Relaxed structures: Pbam PbZrO3(100) on R-3m B6P(10-11)

1 cell of PbZrO3(100) on 4 of B6P(10-11), with [001] along [10-1-2]; the film is strained by +4.9% and +1.2% in the plane and −2.0% along its normal. The learned potential PET-MAD placed the film on the substrate, for up to three pairs of terminations. DFT then relaxed up to 6 Å on each side of the interface, with the rest of the substrate held and the rest of the film rigid, and the same atoms of each slab alone.

The interface (192 B, 84 O, 32 P, 28 Pb and 28 Zr atoms), relaxed in r2SCAN+rVV10:
364
Lattice="7.0609 4.905 0 -6.8146 9.8099 0 0 0 53.76" pbc="T T F"
P 1.048 4.36 6.638
P -2.359 9.265 6.638
P 2.875 9.265 6.638
P -0.532 14.169 6.638
B -1.68 2.469 7.427
B 3.554 2.469 7.427
B -5.087 7.374 7.427
B 0.147 7.373 7.427
B -1.208 6.431 7.484
B 4.026 6.431 7.484
B -4.615 11.336 7.484
B 0.619 11.336 7.484
B 2.019 3.204 7.837
B 0.3 5.675 7.835
B 5.535 5.675 7.835
B -1.388 8.109 7.837
B 3.846 8.109 7.837
B -3.107 10.58 7.835
B 2.127 10.58 7.835
B 0.438 13.014 7.837
B -0.577 2.037 8.709
B -1.699 3.653 8.709
B 3.535 3.653 8.709
B -3.984 6.941 8.709
B 1.25 6.941 8.709
B -5.106 8.558 8.709
B 0.128 8.558 8.709
B -2.157 11.846 8.709
B 1.116 1.918 8.78
B -1.224 5.281 8.782
B 4.01 5.281 8.782
B -2.292 6.823 8.78
B 2.943 6.823 8.78
B -4.632 10.186 8.782
B 0.602 10.186 8.782
B -0.465 11.728 8.78
B 2.073 3.152 9.616
B 0.269 5.748 9.614
B 5.503 5.748 9.614
B -1.334 8.057 9.616
B 3.9 8.057 9.616
B -3.138 10.653 9.614
B 2.096 10.653 9.614
B 0.493 12.961 9.616
B -1.592 2.53 10.078
B 3.642 2.529 10.078
B -4.999 7.434 10.078
B 0.235 7.435 10.078
B 2.183 1.517 10.263
B -1.224 6.422 10.263
B 4.01 6.422 10.263
B 0.603 11.327 10.263
P 1.09 4.393 10.668
P 6.324 4.393 10.668
P -2.317 9.298 10.668
P 2.917 9.298 10.668
P -0.595 3.222 11.555
P 4.639 3.222 11.555
P -4.003 8.127 11.555
P 1.231 8.127 11.555
B 1.724 1.198 11.927
B -1.683 6.103 11.927
B 3.551 6.103 11.927
B 0.144 11.008 11.927
B 0.253 0.176 12.134
B -3.154 5.081 12.134
B 2.08 5.081 12.134
B -1.327 9.986 12.134
B 0.229 1.857 12.602
B -1.587 4.471 12.602
B 3.647 4.471 12.602
B -3.179 6.762 12.602
B 2.055 6.762 12.602
B -4.994 9.376 12.602
B 0.24 9.376 12.602
B -1.352 11.667 12.602
B 1.724 2.339 13.414
B -0.613 5.704 13.414
B 4.621 5.704 13.414
B -1.683 7.244 13.414
B 3.551 7.244 13.414
B -4.021 10.609 13.414
B 1.214 10.609 13.414
B 0.144 12.149 13.414
B 2.176 4.006 13.536
B 1.106 5.546 13.536
B 6.34 5.546 13.536
B -1.232 8.911 13.536
B 4.003 8.911 13.536
B -2.301 10.451 13.536
B 2.933 10.451 13.536
B 0.595 13.816 13.536
B 0.253 1.874 14.348
B -1.563 4.488 14.348
B 3.671 4.488 14.348
B -3.154 6.779 14.348
B 2.08 6.779 14.348
B -4.97 9.393 14.348
B 0.264 9.393 14.348
B -1.327 11.684 14.348
B 1.82 1.264 14.815
B -1.587 6.169 14.815
B 3.647 6.169 14.815
B 0.24 11.074 14.815
B 0.349 0.242 15.023
B -3.058 5.147 15.023
B 2.176 5.147 15.023
B -1.232 10.052 15.023
P -0.738 3.123 15.395
P 4.496 3.123 15.395
P -4.146 8.028 15.395
P 1.088 8.028 15.395
P 2.812 1.953 16.293
P -0.596 6.858 16.293
P 4.639 6.858 16.293
P 1.231 11.763 16.293
B 1.724 4.834 16.665
B 6.958 4.834 16.665
B -1.683 9.739 16.665
B 3.551 9.739 16.665
B 0.253 3.812 16.872
B 5.487 3.812 16.872
B -3.154 8.717 16.872
B 2.08 8.717 16.872
B 1.82 3.202 17.34
B 0.229 5.493 17.34
B 5.463 5.493 17.34
B -1.587 8.107 17.34
B 3.647 8.107 17.34
B -3.179 10.398 17.34
B 2.056 10.398 17.34
B 0.24 13.012 17.34
B -0.103 1.07 18.152
B -2.44 4.435 18.152
B 2.794 4.435 18.152
B -3.51 5.975 18.152
B 1.724 5.975 18.152
B -5.847 9.34 18.152
B -0.613 9.34 18.152
B -1.683 10.88 18.152
B 0.349 2.737 18.274
B -0.721 4.277 18.274
B 4.513 4.277 18.274
B -3.058 7.642 18.274
B 2.176 7.642 18.274
B -4.128 9.182 18.274
B 1.106 9.182 18.274
B -1.232 12.547 18.274
B 1.845 3.219 19.085
B 0.253 5.51 19.085
B 5.487 5.51 19.085
B -1.563 8.124 19.085
B 3.671 8.124 19.085
B -3.154 10.415 19.085
B 2.08 10.415 19.085
B 0.264 13.029 19.085
B 1.82 4.9 19.553
B 7.054 4.9 19.553
B -1.587 9.805 19.553
B 3.647 9.805 19.553
B 0.349 3.878 19.761
B 5.583 3.878 19.761
B -3.058 8.783 19.761
B 2.176 8.783 19.761
P 2.684 1.869 20.102
P -0.717 6.768 20.091
P 4.494 6.755 20.175
P 1.081 11.662 20.158
P 0.961 0.674 21.042
P -2.439 5.577 21.034
P 2.831 5.599 21.047
P -0.58 10.51 21.016
B -3.62 8.406 21.323
B -0.195 3.498 21.366
B 3.752 2.621 21.478
B 5.187 3.608 21.483
B 0.351 7.504 21.465
B 1.781 8.508 21.481
B -1.632 2.497 21.739
B -5.055 7.408 21.708
B -0.021 1.896 22.128
B -1.639 4.217 22.114
B 3.669 4.26 22.126
B -3.452 6.808 22.073
B 1.87 6.862 22.112
B -5.059 9.115 22.103
B 0.261 9.161 22.064
B -1.555 11.757 22.074
B -2.449 8.112 22.621
B -3.497 9.607 22.636
B 2.65 3 22.745
B 0.984 3.199 22.674
B -0.06 4.701 22.667
B 0.34 6.338 22.73
B -0.77 7.912 22.692
B -3.099 11.24 22.706
B -0.683 12.912 23.148
B 5.058 4.652 23.203
B 5.664 6.356 23.25
B 2.715 8.01 23.213
B 4.531 7.982 23.242
B 1.629 9.578 23.154
B 2.229 11.285 23.205
B 1.136 12.871 23.227
B -3.17 7.014 23.805
B -0.034 9.025 23.808
B -1.806 11.532 23.821
B 0.33 2.074 23.912
B 3.383 4.099 23.929
B -1.336 4.451 23.878
B 1.629 6.641 23.896
B -4.769 9.339 23.864
B -0.034 7.269 24.145
B -3.11 8.752 24.104
B 0.356 3.878 24.182
B -3.462 12.115 24.193
B -1.125 2.836 24.328
B -4.647 7.675 24.498
B -1.924 13.146 24.454
B 1.471 8.368 24.562
P -1.656 6.191 24.692
P -1.463 9.883 24.831
P -5.055 11.005 24.944
P 1.948 5.001 24.975
O 1.695 8.727 25.934
O -1.935 6.219 26.281
Pb -0.515 12.323 26.458
Zr -0.116 7.726 26.834
Zr 3.199 10.053 26.799
Pb -4.159 8.771 27.039
O 2.481 11.362 27.94
O -2.019 11.627 27.925
O 0.757 13.502 27.91
O 0.69 6.535 28.016
O -1.017 8.881 27.98
O 3.928 8.877 28.013
O -0.943 2.057 28.088
Pb 1.137 1.665 28.301
O 2.172 3.725 28.496
Pb 4.334 3.77 29.178
O -3.684 9.007 29.255
Zr 1.31 5.232 29.534
Zr 4.925 7.654 29.485
Zr -1.914 10.226 29.492
O 3.343 6.287 29.684
Zr 1.4 12.56 29.68
O 0.02 11.117 29.795
O -0.525 4.37 29.887
Pb -2.165 6.679 29.854
Pb 1.498 8.933 29.934
O -2.802 11.684 30.737
O -4.316 6.61 30.813
O -1.262 8.752 30.795
O 0.862 6.814 30.927
O 3.776 8.866 30.906
O 0.624 13.814 31.003
O -1.202 1.877 31.161
O 2.062 4.243 31.281
Pb 3.144 6.403 32.076
Pb -0.442 4.032 32.177
O -1.863 6.279 32.17
O 1.278 9.259 32.281
Zr 3.126 2.852 32.364
Zr 6.642 5.293 32.365
Zr -0.282 7.758 32.446
Zr 3.232 10.199 32.444
O 4.685 4.353 32.533
O 1.522 1.374 32.678
Pb -3.717 8.919 32.661
Pb -0.239 11.457 32.708
O -4.574 6.799 33.635
O -1.438 8.97 33.64
O 0.676 6.609 33.846
O 0.339 13.65 33.848
O 3.967 8.906 33.852
O -2.514 11.673 33.851
O -0.979 1.641 34.047
O 2.15 3.814 34.048
Pb 1.309 1.693 35.028
Pb 4.895 4.054 34.985
O -3.94 9.234 35.014
Zr 1.411 5.311 35.249
Zr 4.926 7.752 35.247
O -0.04 11.159 35.154
Zr -1.994 10.216 35.326
Zr 1.523 12.658 35.327
O 3.366 6.256 35.417
Pb -2.092 6.586 35.546
O -0.534 4.331 35.563
Pb 1.487 8.957 35.587
O -4.386 6.538 36.52
O -1.251 8.717 36.523
O 0.896 6.769 36.727
O 3.752 8.745 36.733
O -2.73 11.51 36.733
O 0.563 13.803 36.731
O -1.161 1.887 36.932
O 1.97 4.061 36.931
Pb -0.312 4.005 37.914
O -1.886 6.281 37.896
Pb 3.165 6.547 37.867
O 1.278 9.259 38.047
Zr 3.126 2.852 38.129
Zr 6.642 5.293 38.13
Zr -0.282 7.758 38.211
Zr 3.232 10.199 38.209
O 4.685 4.353 38.299
O 1.522 1.374 38.444
Pb -3.717 8.919 38.426
Pb -0.239 11.457 38.473
O -4.574 6.799 39.401
O -1.438 8.97 39.405
O 0.676 6.609 39.611
O 3.967 8.906 39.617
O -2.514 11.673 39.616
O 0.339 13.65 39.613
O -0.979 1.641 39.813
O 2.15 3.814 39.814
Pb 1.309 1.693 40.793
Pb 4.895 4.054 40.751
O -3.94 9.234 40.779
O -0.04 11.159 40.92
Zr 1.411 5.311 41.014
Zr 4.926 7.752 41.013
Zr -1.994 10.216 41.091
Zr 1.523 12.658 41.093
O 3.366 6.256 41.182
O -0.534 4.331 41.329
Pb -2.092 6.586 41.311
Pb 1.487 8.957 41.352
O -4.443 6.438 42.201
O -1.21 8.721 42.252
O -2.821 11.529 42.436
O 0.864 6.732 42.478
O 3.772 8.742 42.483
O 0.577 13.705 42.63
O -1.218 1.838 42.692
O 1.991 4.169 42.758
O -1.854 6.181 43.535
Pb -0.34 4.166 43.633
Pb 3.146 6.434 43.559
O 1.31 9.237 43.8
Zr 3.158 2.783 43.889
Zr 6.641 5.321 43.917
Zr -0.32 7.872 43.95
Zr 3.263 10.241 43.915
O 4.623 4.396 44.058
O 1.336 1.593 44.291
Pb 0.289 11.789 44.335
O -4.538 6.905 44.987
O -1.57 8.625 45.235
O 0.581 6.523 45.333
O 4.066 9.034 45.419
O -2.716 11.844 45.491
O 0.141 13.763 45.481
Pb -3.626 8.898 45.637
O 2.166 4.01 45.719
O 5.881 6.542 45.671
Pb 4.884 3.902 46.404
Pb 1.079 2.067 46.538
Zr 4.818 7.826 46.645
Zr 1.386 5.49 46.663
O 3.122 6.597 47.111
O -0.344 3.966 47.158

The strained slab of Pbam PbZrO3(100) alone (84 O, 28 Pb and 28 Zr atoms), relaxed in r2SCAN+rVV10:
140
Lattice="7.0609 4.905 0 -6.8146 9.8099 0 0 0 34.56" pbc="T T F"
O 1.425 9.049 6.85
O -2.056 6.508 6.862
Zr -0.328 7.59 7.312
Zr 3.203 10.097 7.321
Pb -4.004 8.872 7.581
Pb -0.362 11.132 7.554
O 2.355 11.566 8.249
O -1.148 9.025 8.308
O -2.511 11.328 8.45
O 0.51 6.526 8.624
O -6.021 9.029 8.566
O -1.147 1.741 8.741
O 3.901 9.012 8.695
O 2.094 3.741 8.94
Pb 4.205 3.618 9.435
Pb 0.776 1.365 9.601
O -3.641 8.841 9.812
O -0.095 11.239 9.813
Zr 1.247 5.155 10.02
Zr 4.775 7.597 9.989
Zr -2.082 10.137 10.11
Zr 1.424 12.606 10.115
O 3.211 6.244 10.23
O -0.634 4.314 10.405
Pb -2.201 6.47 10.351
Pb 1.41 8.809 10.446
O -4.458 6.465 11.255
O -1.139 8.75 11.263
O -2.814 11.575 11.362
O 0.807 6.724 11.511
O 3.708 8.741 11.535
O 0.616 13.805 11.502
O -1.163 1.813 11.64
O 1.925 4.107 11.792
Pb 2.998 6.383 12.617
Pb -0.472 3.933 12.673
O -1.987 6.296 12.683
O 1.202 9.206 12.82
Zr 3.05 2.799 12.903
Zr 6.566 5.241 12.904
Zr -0.358 7.705 12.984
Zr 3.156 10.147 12.983
O 4.609 4.3 13.072
O 1.447 1.321 13.217
Pb -3.792 8.866 13.2
Pb -0.314 11.404 13.247
O -4.649 6.746 14.174
O -1.513 8.917 14.179
O 0.601 6.556 14.385
O 3.891 8.853 14.391
O -2.589 11.62 14.39
O 0.264 13.598 14.387
O -1.055 1.589 14.586
O 2.074 3.761 14.587
Pb 4.82 4.001 15.524
Pb 1.233 1.64 15.567
O -4.016 9.181 15.553
O -0.116 11.106 15.693
Zr 1.335 5.258 15.788
Zr 4.85 7.699 15.786
Zr -2.07 10.164 15.865
Zr 1.448 12.605 15.866
O 3.29 6.203 15.956
O -0.61 4.278 16.102
Pb -2.167 6.533 16.085
Pb 1.412 8.904 16.126
O -4.461 6.485 17.059
O -1.327 8.664 17.062
O 0.82 6.716 17.266
O 3.677 8.692 17.272
O -2.805 11.457 17.272
O 0.487 13.75 17.27
O -1.237 1.834 17.471
O 1.895 4.008 17.47
O -1.961 6.229 18.435
Pb 3.09 6.495 18.406
Pb -0.387 3.952 18.453
O 1.202 9.206 18.585
Zr 3.05 2.799 18.668
Zr 6.566 5.241 18.669
Zr 3.156 10.147 18.748
O 4.609 4.3 18.838
Zr -0.358 7.705 18.75
O 1.447 1.321 18.983
Pb -3.792 8.866 18.965
Pb -0.314 11.404 19.012
O -4.649 6.746 19.94
O -1.513 8.917 19.944
O 0.601 6.556 20.15
O 3.891 8.853 20.157
O -2.589 11.62 20.155
O 0.264 13.598 20.152
O -1.055 1.589 20.352
O 2.074 3.761 20.353
Pb 1.233 1.64 21.332
Pb 4.82 4.001 21.29
O -4.016 9.181 21.318
O -0.116 11.106 21.459
Zr 1.335 5.258 21.553
Zr 4.85 7.699 21.552
Zr -2.07 10.164 21.63
Zr 1.448 12.605 21.632
O 3.29 6.203 21.721
O -0.61 4.278 21.868
Pb -2.167 6.533 21.85
Pb 1.412 8.904 21.891
O 2.543 11.29 22.74
O -1.286 8.668 22.791
O 0.788 6.679 23.017
O 3.697 8.689 23.022
O -2.897 11.476 22.975
O 5.767 6.69 23.231
O 0.502 13.652 23.168
O 1.916 4.117 23.297
O -1.929 6.128 24.074
Pb 3.071 6.381 24.097
Pb -0.415 4.113 24.172
O 1.235 9.184 24.339
Zr 3.082 2.73 24.428
Zr 6.566 5.268 24.456
Zr -0.396 7.819 24.489
Zr 3.188 10.188 24.454
O 4.548 4.344 24.597
O 1.26 1.54 24.83
Pb 0.214 11.736 24.874
O -4.614 6.852 25.526
O -1.646 8.572 25.774
O 0.506 6.47 25.872
O 3.99 8.982 25.958
O -2.792 11.791 26.03
O 0.065 13.71 26.02
O 5.806 6.489 26.21
Pb -3.701 8.845 26.176
O 2.091 3.957 26.258
Pb 4.809 3.849 26.943
Pb 1.003 2.015 27.076
Zr 1.311 5.438 27.202
Zr 4.743 7.773 27.184
O 3.046 6.544 27.65
O -0.42 3.913 27.697

The interface (192 B, 84 O, 32 P, 28 Pb and 28 Zr atoms), relaxed in r2SCAN+rVV10:
364
Lattice="7.0609 4.905 0 -6.8146 9.8099 0 0 0 56" pbc="T T F"
P 1.048 4.36 7.608
P -2.359 9.265 7.608
P 2.875 9.265 7.608
P -0.532 14.169 7.608
B -1.68 2.469 8.398
B 3.554 2.469 8.398
B -5.087 7.374 8.398
B 0.147 7.373 8.398
B -1.208 6.431 8.454
B 4.026 6.431 8.454
B -4.615 11.336 8.454
B 0.619 11.336 8.454
B 2.019 3.204 8.807
B 0.3 5.675 8.806
B 5.535 5.675 8.806
B -1.388 8.109 8.807
B 3.846 8.109 8.807
B -3.107 10.58 8.806
B 2.127 10.58 8.806
B 0.438 13.014 8.807
B -0.577 2.037 9.68
B -1.699 3.653 9.68
B 3.535 3.653 9.68
B -3.984 6.941 9.68
B 1.25 6.941 9.68
B -5.106 8.558 9.68
B 0.128 8.558 9.68
B -2.157 11.846 9.68
B 1.116 1.918 9.751
B -1.224 5.281 9.752
B 4.01 5.281 9.752
B -2.292 6.823 9.751
B 2.943 6.823 9.751
B -4.632 10.186 9.752
B 0.602 10.186 9.752
B -0.465 11.728 9.751
B 2.073 3.152 10.586
B 0.269 5.748 10.585
B 5.503 5.748 10.585
B -1.334 8.057 10.586
B 3.9 8.057 10.586
B -3.138 10.653 10.585
B 2.096 10.653 10.585
B 0.493 12.961 10.586
B -1.592 2.53 11.049
B 3.642 2.529 11.049
B -4.999 7.434 11.049
B 0.235 7.435 11.049
B 2.183 1.517 11.233
B -1.224 6.422 11.233
B 4.01 6.422 11.233
B 0.603 11.327 11.233
P 1.09 4.393 11.639
P 6.324 4.393 11.639
P -2.317 9.298 11.639
P 2.917 9.298 11.639
P -0.595 3.222 12.525
P 4.639 3.222 12.525
P -4.003 8.127 12.525
P 1.231 8.127 12.525
B 1.724 1.198 12.897
B -1.683 6.103 12.897
B 3.551 6.103 12.897
B 0.144 11.008 12.897
B 0.253 0.176 13.105
B -3.154 5.081 13.105
B 2.08 5.081 13.105
B -1.327 9.986 13.105
B 0.229 1.857 13.573
B -1.587 4.471 13.573
B 3.647 4.471 13.573
B -3.179 6.762 13.573
B 2.055 6.762 13.573
B -4.994 9.376 13.573
B 0.24 9.376 13.573
B -1.352 11.667 13.573
B 1.724 2.339 14.385
B -0.613 5.704 14.385
B 4.621 5.704 14.385
B -1.683 7.244 14.385
B 3.551 7.244 14.385
B -4.021 10.609 14.385
B 1.214 10.609 14.385
B 0.144 12.149 14.385
B 2.176 4.006 14.506
B 1.106 5.546 14.506
B 6.34 5.546 14.506
B -1.232 8.911 14.506
B 4.003 8.911 14.506
B -2.301 10.451 14.506
B 2.933 10.451 14.506
B 0.595 13.816 14.506
B 0.253 1.874 15.318
B -1.563 4.488 15.318
B 3.671 4.488 15.318
B -3.154 6.779 15.318
B 2.08 6.779 15.318
B -4.97 9.393 15.318
B 0.264 9.393 15.318
B -1.327 11.684 15.318
B 1.82 1.264 15.786
B -1.587 6.169 15.786
B 3.647 6.169 15.786
B 0.24 11.074 15.786
B 0.349 0.242 15.994
B -3.058 5.147 15.994
B 2.176 5.147 15.994
B -1.232 10.052 15.994
P -0.738 3.123 16.366
P 4.496 3.123 16.366
P -4.146 8.028 16.366
P 1.088 8.028 16.366
P 2.812 1.953 17.263
P -0.596 6.858 17.263
P 4.639 6.858 17.263
P 1.231 11.763 17.263
B 1.724 4.834 17.635
B 6.958 4.834 17.635
B -1.683 9.739 17.635
B 3.551 9.739 17.635
B 0.253 3.812 17.843
B 5.487 3.812 17.843
B -3.154 8.717 17.843
B 2.08 8.717 17.843
B 1.82 3.202 18.311
B 0.229 5.493 18.311
B 5.463 5.493 18.311
B -1.587 8.107 18.311
B 3.647 8.107 18.311
B -3.179 10.398 18.311
B 2.056 10.398 18.311
B 0.24 13.012 18.311
B -0.103 1.07 19.123
B -2.44 4.435 19.123
B 2.794 4.435 19.123
B -3.51 5.975 19.123
B 1.724 5.975 19.123
B -5.847 9.34 19.123
B -0.613 9.34 19.123
B -1.683 10.88 19.123
B 0.349 2.737 19.244
B -0.721 4.277 19.244
B 4.513 4.277 19.244
B -3.058 7.642 19.244
B 2.176 7.642 19.244
B -4.128 9.182 19.244
B 1.106 9.182 19.244
B -1.232 12.547 19.244
B 1.845 3.219 20.056
B 0.253 5.51 20.056
B 5.487 5.51 20.056
B -1.563 8.124 20.056
B 3.671 8.124 20.056
B -3.154 10.415 20.056
B 2.08 10.415 20.056
B 0.264 13.029 20.056
B 1.82 4.9 20.524
B 7.054 4.9 20.524
B -1.587 9.805 20.524
B 3.647 9.805 20.524
B 0.349 3.878 20.732
B 5.583 3.878 20.732
B -3.058 8.783 20.732
B 2.176 8.783 20.732
P -0.747 6.751 21.137
P 4.513 6.774 21.063
P -4.152 11.655 21.128
P 1.11 11.676 21.073
P -2.395 5.583 22.011
P 2.797 5.573 21.997
P -5.813 10.504 21.994
P -0.602 10.473 22.004
B 1.629 8.395 22.322
B -1.779 13.292 22.309
B -1.485 2.611 22.428
B -3.449 8.501 22.445
B -0.045 3.598 22.455
B -4.87 7.511 22.452
B 0.19 7.397 22.689
B -3.209 12.289 22.677
B 0.02 1.94 23.038
B 3.591 4.197 23.047
B -1.562 4.242 23.092
B -3.362 6.837 23.066
B 1.796 6.791 23.064
B 0.191 9.116 23.08
B -4.976 9.161 23.061
B -1.596 11.693 23.066
B 5.163 4.694 23.591
B 2.807 8.091 23.622
B 1.764 9.589 23.632
B -0.604 13.005 23.607
B 5.545 6.33 23.663
B 4.478 7.888 23.7
B 2.16 11.221 23.688
B 1.062 12.803 23.682
B 0.89 3.078 24.113
B -2.491 8.001 24.124
B -3.577 9.565 24.117
B 2.7 3.054 24.17
B -0.18 4.633 24.172
B 0.423 6.342 24.188
B -0.696 7.981 24.193
B -2.965 11.253 24.182
B -0.22 1.715 24.781
B 3.867 4.448 24.795
B 2.118 6.954 24.818
B -1.249 11.873 24.839
B -1.837 4.067 24.879
B -3.608 6.578 24.871
B -5.29 9.012 24.86
B 0.48 9.367 24.863
B 5.564 3.868 25.099
B 5.172 7.195 25.135
B 2.168 8.749 25.133
B -3.854 8.21 25.234
B 1.739 12.102 25.151
B -2.716 12.637 25.247
B 0.684 7.729 25.273
B -0.262 3.337 25.556
P 3.514 6.059 25.823
P 0.087 0.105 25.86
P -3.279 4.941 25.934
P 0.16 11.008 25.915
O 0.257 3.42 26.842
Zr -0.552 2.116 28.267
Zr 3.239 4.833 28.315
O 4.908 5.824 28.345
Pb -0.792 5.879 28.265
Pb -0.366 12.793 28.376
O 3.745 3.2 29.265
O -1.16 3.638 29.315
O 1.866 5.678 29.292
O 0.568 1.119 29.468
O -0.093 7.679 29.522
O -2.568 6.044 29.579
O 1.509 12.866 29.558
O -0.868 11.087 29.679
Pb -1.964 7.905 30.794
O 2.975 8.262 30.809
Pb 1.156 10.926 30.821
Zr 1.265 7.074 30.922
Zr -5.654 9.532 30.88
Zr -2.306 11.851 30.901
Zr -2.389 4.527 30.952
O -3.752 10.39 31.116
O -0.718 13.58 31.147
Pb 0.931 3.688 31.241
O -0.365 5.549 31.261
Pb 4.654 5.845 31.281
O -1.42 3.018 32.098
O 2.33 5.671 32.119
O 0.257 8.196 32.336
O -3.056 5.835 32.387
O -5.21 8.006 32.38
O -1.053 10.964 32.437
O 0.548 0.913 32.485
O 3.596 3.083 32.453
Pb -0.449 13.181 33.439
O 4.818 5.599 33.59
Pb -4.073 10.841 33.565
O 0.957 3.621 33.683
Zr -0.603 2.119 33.847
Zr 2.911 4.561 33.845
Zr -4.01 7.024 33.765
Zr -0.494 9.465 33.766
O -2.451 8.525 33.935
Pb -0.56 5.819 34.109
Pb 3.023 8.186 34.062
O 1.448 10.451 34.08
O -1.759 3.332 35.041
O 2.166 6.066 35.037
O 0.355 0.971 35.248
O 0.018 8.012 35.249
O 3.646 3.268 35.254
O -2.834 6.035 35.252
O -4.986 7.986 35.45
O -1.054 10.718 35.449
Pb -2.24 8.225 36.387
O 2.8 8.501 36.415
Pb 1.234 10.77 36.429
O -0.361 5.521 36.556
Zr -2.21 11.924 36.649
Zr -2.316 4.578 36.727
Zr 1.203 7.02 36.729
Zr -5.725 9.483 36.651
O -3.77 10.427 36.819
Pb 4.648 5.853 36.947
Pb 1.166 3.319 36.988
O -0.609 13.408 36.965
O -1.572 3.079 37.925
O 2.354 5.804 37.922
O 0.575 1.131 38.128
O 3.431 3.106 38.135
O -3.051 5.872 38.135
O 0.242 8.164 38.133
O -5.165 8.232 38.333
O -1.236 10.964 38.334
O 4.854 5.548 39.297
Pb -3.97 10.719 39.269
Pb -0.387 13.081 39.316
O 0.957 3.621 39.448
Zr -4.01 7.024 39.531
Zr -0.494 9.465 39.532
Zr -0.603 2.119 39.612
Zr 2.911 4.561 39.611
O -2.451 8.525 39.7
Pb 3.023 8.186 39.828
O 1.448 10.451 39.845
Pb -0.56 5.819 39.875
O -1.759 3.332 40.807
O 2.166 6.066 40.802
O 0.355 0.971 41.013
O 3.646 3.268 41.019
O -2.834 6.035 41.018
O 0.018 8.012 41.015
O -4.986 7.986 41.215
O -1.054 10.718 41.215
Pb -2.24 8.225 42.152
O 2.8 8.501 42.181
Pb 1.234 10.77 42.195
O -0.361 5.521 42.321
Zr -5.725 9.483 42.416
Zr -2.21 11.924 42.414
Zr -2.316 4.578 42.493
Zr 1.203 7.02 42.494
O -3.77 10.427 42.584
Pb 4.648 5.853 42.713
O -0.609 13.408 42.73
Pb 1.166 3.319 42.754
O 0.44 1.192 43.786
O -1.735 3.127 43.836
O 3.417 3.246 43.799
O 2.365 5.956 43.823
O -3.019 5.935 43.859
O 0.178 8.148 43.862
O -5.121 8.387 44.138
O -1.38 10.975 44.129
O 4.958 5.402 44.971
Pb -3.788 10.435 45.011
Pb -0.441 13.155 45.059
O 0.958 3.619 45.211
Zr -0.547 2.152 45.333
Zr 2.853 4.518 45.327
Zr -4.112 6.938 45.316
O -2.5 8.597 45.349
Zr -0.381 9.532 45.313
O 1.36 10.579 45.346
Pb -0.761 6.107 45.52
Pb 3.132 8.046 45.616
O 2.725 6.066 46.68
O -2.735 6.227 46.663
O 5.109 7.696 46.696
O -0.204 7.996 46.667
O 0.192 0.889 46.822
O 3.818 3.435 46.843
O -4.843 8.194 46.966
O -1.296 10.665 46.954
Pb -2.23 8.207 47.722
Pb 4.597 5.865 47.885
Zr -5.772 9.455 48.032
Zr -2.229 11.912 48.031
O -3.871 10.736 48.471
O -0.447 13.329 48.521
